Relaxed surfaces of AgCdPt2 (R-3m)

Miller indices refer to the conventional cell with roughly a = 2.8 Å, c = 28.1 Å. A slab's termination, or an adsorbate's site, needn't be the most stable one. Unless it was free, the lattice is the bulk crystal's, which may come from another functional.

A (10-14) slab (7 Ag, 7 Cd and 14 Pt atoms), relaxed in r2SCAN+rVV10:
28
Lattice="2.8557 0 0 0 9.7856 0 0 0 28.3835" pbc="T T F"
Cd 1.428 2.713 6.505
Ag 1.428 7.633 7.131
Pt 0 5.06 7.305
Pt 0 0.436 7.452
Cd 0 3.207 9.263
Pt 1.428 5.746 9.54
Ag 0 8.204 9.516
Pt 1.428 0.9 9.71
Cd 1.428 4.054 11.75
Pt 0 1.677 11.931
Pt 0 6.479 11.86
Ag 1.428 8.941 11.891
Ag 0 0 14.192
Pt 1.428 2.495 14.2
Cd 0 4.893 14.192
Pt 1.428 7.29 14.183
Ag 1.428 0.844 16.492
Pt 0 3.307 16.524
Pt 0 8.109 16.453
Cd 1.428 5.731 16.633
Pt 1.428 8.886 18.673
Pt 1.428 4.04 18.843
Ag 0 1.581 18.867
Cd 0 6.579 19.121
Pt 0 9.349 20.931
Pt 0 4.725 21.078
Ag 1.428 2.153 21.253
Cd 1.428 7.072 21.879

A (10-11) slab (6 Ag, 6 Cd and 12 Pt atoms), relaxed in r2SCAN+rVV10 with the first 10 atoms held:
24
Lattice="2.8557 0 0 -1.4278 9.2501 0 0 0 28.5654" pbc="T T F"
Pt 0 7.304 11.512
Ag 0 0.441 12.127
Pt 1.428 2.827 12.741
Cd 0 5.176 13.358
Pt 1.428 7.525 13.976
Ag 1.428 0.661 14.59
Pt 0 3.048 15.204
Cd 1.428 5.396 15.821
Pt 0 7.745 16.439
Ag 0 0.882 17.053
Ag 0 0.68 7.36
Cd 0 5.354 7.667
Pt 1.428 3.009 8.166
Pt 1.428 7.306 9.048
Ag 1.428 0.366 9.701
Pt 0 2.705 10.433
Cd 1.428 5.047 10.576
Pt 1.428 3.248 17.584
Cd 0 5.5 18.583
Pt 1.428 7.878 18.727
Pt 0 3.066 19.884
Ag 1.428 0.684 19.977
Pt 0 7.093 20.873
Cd 1.428 4.812 21.499

A (01-12) slab (6 Ag, 6 Cd and 12 Pt atoms), relaxed in r2SCAN+rVV10 with the first 10 atoms held:
24
Lattice="2.8557 0 0 0 9.3597 0 0 0 28.9999" pbc="T T F"
Pt 0 0.834 12.069
Pt 1.428 5.476 12.062
Cd 1.428 2.937 13.283
Ag 0 7.617 13.283
Pt 1.428 0.398 14.503
Pt 0 5.041 14.497
Cd 0 2.502 15.717
Ag 1.428 7.181 15.717
Pt 1.428 4.605 16.931
Pt 0 9.322 16.938
Cd 1.428 4.698 7.744
Pt 0 2.353 7.849
Ag 0 8.579 8.389
Pt 0 6.055 9.67
Pt 1.428 1.243 9.797
Cd 0 3.492 10.55
Ag 1.428 8.073 10.875
Ag 0 6.726 18.125
Cd 1.428 1.946 18.45
Pt 0 4.196 19.203
Pt 1.428 8.744 19.33
Ag 1.428 6.219 20.611
Pt 1.428 3.086 21.151
Cd 0 0.741 21.256

A (10-17) slab (14 Ag, 14 Cd and 28 Pt atoms), relaxed in r2SCAN+rVV10:
56
Lattice="2.8557 0 0 0 21.7425 0 0 0 29.0715" pbc="T T F"
Ag 0 21.632 7.229
Cd 1.428 6.092 7.611
Cd 0 16.897 7.644
Pt 1.428 19.303 7.895
Pt 0 8.48 7.967
Pt 0 4.049 8.921
Pt 1.428 14.867 8.953
Ag 1.428 1.542 9.059
Ag 0 12.347 9.149
Pt 1.428 9.908 9.805
Pt 0 20.73 9.855
Cd 0 7.275 10.254
Cd 1.428 18.152 10.251
Pt 1.428 5.061 10.991
Pt 0 15.938 11.006
Ag 0 2.594 11.345
Ag 1.428 13.48 11.389
Pt 1.428 0.231 11.908
Pt 0 11.107 11.898
Cd 1.428 8.724 12.355
Cd 0 19.581 12.376
Pt 0 6.387 12.98
Pt 1.428 17.256 13
Ag 1.428 3.914 13.499
Ag 0 14.787 13.526
Pt 0 1.506 14.007
Pt 1.428 12.369 14.026
Cd 0 10.03 14.536
Cd 1.428 20.901 14.536
Pt 1.428 7.692 15.046
Pt 0 18.555 15.065
Ag 0 5.274 15.546
Ag 1.428 16.147 15.572
Pt 1.428 2.805 16.072
Pt 0 13.673 16.092
Cd 0 0.479 16.696
Cd 1.428 11.337 16.717
Pt 0 8.954 17.174
Pt 1.428 19.829 17.163
Ag 1.428 6.58 17.683
Ag 0 17.466 17.727
Pt 0 4.123 18.066
Pt 1.428 15 18.08
Cd 1.428 1.909 18.82
Cd 0 12.786 18.818
Pt 0 21.073 19.216
Pt 1.428 10.152 19.267
Ag 0 7.713 19.922
Ag 1.428 18.518 20.012
Pt 1.428 5.194 20.118
Pt 0 16.012 20.151
Pt 0 11.58 21.105
Pt 1.428 0.758 21.177
Cd 0 3.163 21.427
Cd 1.428 13.968 21.461
Ag 0 20.171 21.842
